Relaxed structures from a DFT study of atomic Si adsorbed on Al/Sc-terminated Al3Sc(111)

They can include metastable forms and reference structures, such as a clean host or a free molecule. Learned potentials proposed many of the starting structures, and made any amorphous part.

A slab (Al48Sc16Si), relaxed in rev-vdW-DF2 with the first 32 atoms held:
65
Lattice="11.5808 0 0 -5.7904 10.0292 0 0 0 22.5" pbc="T T F"
Sc 0 0 6
Al 2.895 0 6
Sc 5.79 0 6
Al 8.686 0 6
Al -1.448 2.507 6
Al 1.448 2.507 6
Al 4.343 2.507 6
Al 7.238 2.507 6
Sc -2.895 5.015 6
Al 0 5.015 6
Sc 2.895 5.015 6
Al 5.79 5.015 6
Al -4.343 7.522 6
Al -1.448 7.522 6
Al 1.448 7.522 6
Al 4.343 7.522 6
Al 1.448 0.836 8.364
Al 4.343 0.836 8.364
Al 7.238 0.836 8.364
Al 10.133 0.836 8.364
Sc 0 3.343 8.364
Al 2.895 3.343 8.364
Sc 5.79 3.343 8.364
Al 8.686 3.343 8.364
Al -1.448 5.85 8.364
Al 1.448 5.85 8.364
Al 4.343 5.85 8.364
Al 7.238 5.85 8.364
Sc -2.895 8.358 8.364
Al 0 8.358 8.364
Sc 2.895 8.358 8.364
Al 5.79 8.358 8.364
Al 5.802 1.674 10.745
Sc 8.683 1.667 10.692
Al 4.348 4.194 10.747
Sc 0.003 6.691 10.692
Sc 5.783 6.691 10.697
Al -4.353 9.181 10.747
Al -1.444 9.182 10.745
Al -0.021 1.683 10.753
Al -1.413 4.159 10.783
Al 1.427 4.191 10.753
Al 7.197 4.16 10.784
Al -2.899 6.731 10.784
Al 2.889 6.715 10.787
Al 1.461 9.186 10.783
Al 4.315 9.184 10.787
Sc 2.891 1.674 10.864
Sc 8.682 5.016 13.046
Sc 0.033 0.022 13.105
Sc 5.742 0.028 13.114
Al 1.125 2.694 13.105
Al 4.663 2.703 13.092
Sc 2.892 4.976 13.105
Al -2.904 9.654 13.093
Al 1.47 7.547 13.247
Al 2.885 9.998 13.246
Al 7.317 2.499 13.26
Al 10.057 2.509 13.258
Al -0.04 5.079 13.257
Al 5.813 5.088 13.268
Al -1.402 7.457 13.259
Al 4.308 7.543 13.251
Al 7.186 7.466 13.268
Si 2.908 1.665 14.454

A slab (Al48Sc16Si), relaxed in rev-vdW-DF2 with the first 32 atoms held:
65
Lattice="11.5808 0 0 -5.7904 10.0292 0 0 0 22.5" pbc="T T F"
Sc 0 0 6
Al 2.895 0 6
Sc 5.79 0 6
Al 8.686 0 6
Al -1.448 2.507 6
Al 1.448 2.507 6
Al 4.343 2.507 6
Al 7.238 2.507 6
Sc -2.895 5.015 6
Al 0 5.015 6
Sc 2.895 5.015 6
Al 5.79 5.015 6
Al -4.343 7.522 6
Al -1.448 7.522 6
Al 1.448 7.522 6
Al 4.343 7.522 6
Al 1.448 0.836 8.364
Al 4.343 0.836 8.364
Al 7.238 0.836 8.364
Al 10.133 0.836 8.364
Sc 0 3.343 8.364
Al 2.895 3.343 8.364
Sc 5.79 3.343 8.364
Al 8.686 3.343 8.364
Al -1.448 5.85 8.364
Al 1.448 5.85 8.364
Al 4.343 5.85 8.364
Al 7.238 5.85 8.364
Sc -2.895 8.358 8.364
Al 0 8.358 8.364
Sc 2.895 8.358 8.364
Al 5.79 8.358 8.364
Sc 2.892 1.673 10.709
Sc 8.681 1.674 10.726
Sc -0.004 6.688 10.727
Sc 5.787 6.688 10.727
Al 0.005 1.701 10.767
Al 5.779 1.703 10.773
Al -1.423 4.164 10.771
Al 1.424 4.16 10.767
Al 4.358 4.16 10.765
Al 7.203 4.162 10.774
Al -2.898 6.724 10.775
Al 2.891 6.702 10.752
Al -4.319 9.189 10.765
Al -1.481 9.186 10.773
Al 1.457 9.188 10.753
Al 4.327 9.189 10.752
Al 8.682 0.106 13.133
Sc 2.893 5.029 13.087
Sc 8.683 5.014 13.065
Al 1.354 7.473 13.134
Al 4.429 7.471 13.143
Sc 0.012 10.021 13.095
Sc 5.777 10.022 13.088
Al -1.411 2.538 13.236
Al 1.44 2.511 13.241
Al 4.347 2.517 13.242
Al 7.202 2.537 13.245
Al -0.009 4.967 13.237
Al 5.79 4.962 13.231
Al -4.298 7.547 13.23
Al -1.492 7.535 13.245
Al -2.902 10.019 13.242
Si 2.877 8.37 14.93
